Relaxed point defects in SrSn2Bi (R-3m)

Each is one defect in a periodic cell, named by the atoms that it adds and removes. Nearby atoms may have rearranged, and its site needn't be the most stable one. Unless it was free, the lattice is the bulk crystal's, which may come from another functional.

One Bi vacancy (Bi13Sn28Sr14), relaxed in r2SCAN+rVV10:
55
Lattice="11.4368 -3.9618 0 -9.1494 -7.9237 0 -20.5862 -17.1679 -14.6766" pbc="T T T"
Sn -18.32 -23.768 -14.051
Sn -27.531 -23.771 -14.016
Sn -22.884 -23.737 -14.004
Sn -13.665 -23.706 -13.974
Sn -11.436 -19.858 -14.022
Sn -20.582 -19.776 -14.03
Sn -15.984 -19.806 -14.024
Sr -16.012 -25.07 -11.964
Sr -18.305 -21.13 -11.955
Sr -16.085 -17.154 -11.968
Sr -11.454 -17.179 -11.951
Sr -22.814 -21.129 -11.883
Sr -9.241 -21.168 -11.759
Sr -13.709 -21.052 -11.798
Bi -18.329 -18.541 -9.771
Bi -13.801 -18.362 -9.797
Bi -9.158 -18.422 -9.796
Bi -16.036 -14.523 -9.817
Bi -11.42 -14.534 -9.79
Bi -6.884 -14.539 -9.79
Sn -11.966 -11.645 -8.946
Sn -11.52 -20.095 -8.76
Sn -18.343 -15.88 -8.337
Sn -6.867 -11.879 -8.274
Sn -4.845 -16.015 -8.155
Sn -9.202 -15.801 -8.205
Sn -13.733 -15.732 -8.237
Sn -11.433 -17.706 -6.723
Sn -13.438 -13.016 -6.479
Sn -0.012 -13.328 -6.422
Sn -4.525 -13.163 -6.357
Sn -9.164 -13.223 -6.282
Sn -6.838 -9.192 -6.28
Sn -6.856 -17.202 -6.191
Bi -11.45 -14.654 -4.951
Bi -0.053 -10.65 -4.878
Bi -6.715 -6.512 -4.863
Bi -6.811 -14.501 -4.821
Bi -2.297 -14.473 -4.8
Bi -9.145 -10.551 -4.83
Bi -4.529 -10.542 -4.824
Sr -9.095 -7.88 -2.766
Sr -0.016 -7.886 -2.764
Sr -2.306 -4.04 -2.77
Sr -6.851 -11.878 -2.683
Sr -2.294 -11.855 -2.618
Sr -4.549 -7.883 -2.643
Sr 4.558 -7.92 -2.641
Sn -6.85 -9.236 -0.573
Sn 2.232 -9.244 -0.596
Sn -0.017 -5.256 -0.583
Sn 9.187 -5.299 -0.648
Sn -2.258 -9.216 -0.541
Sn 4.592 -5.286 -0.539
Sn -4.605 -5.243 -0.5
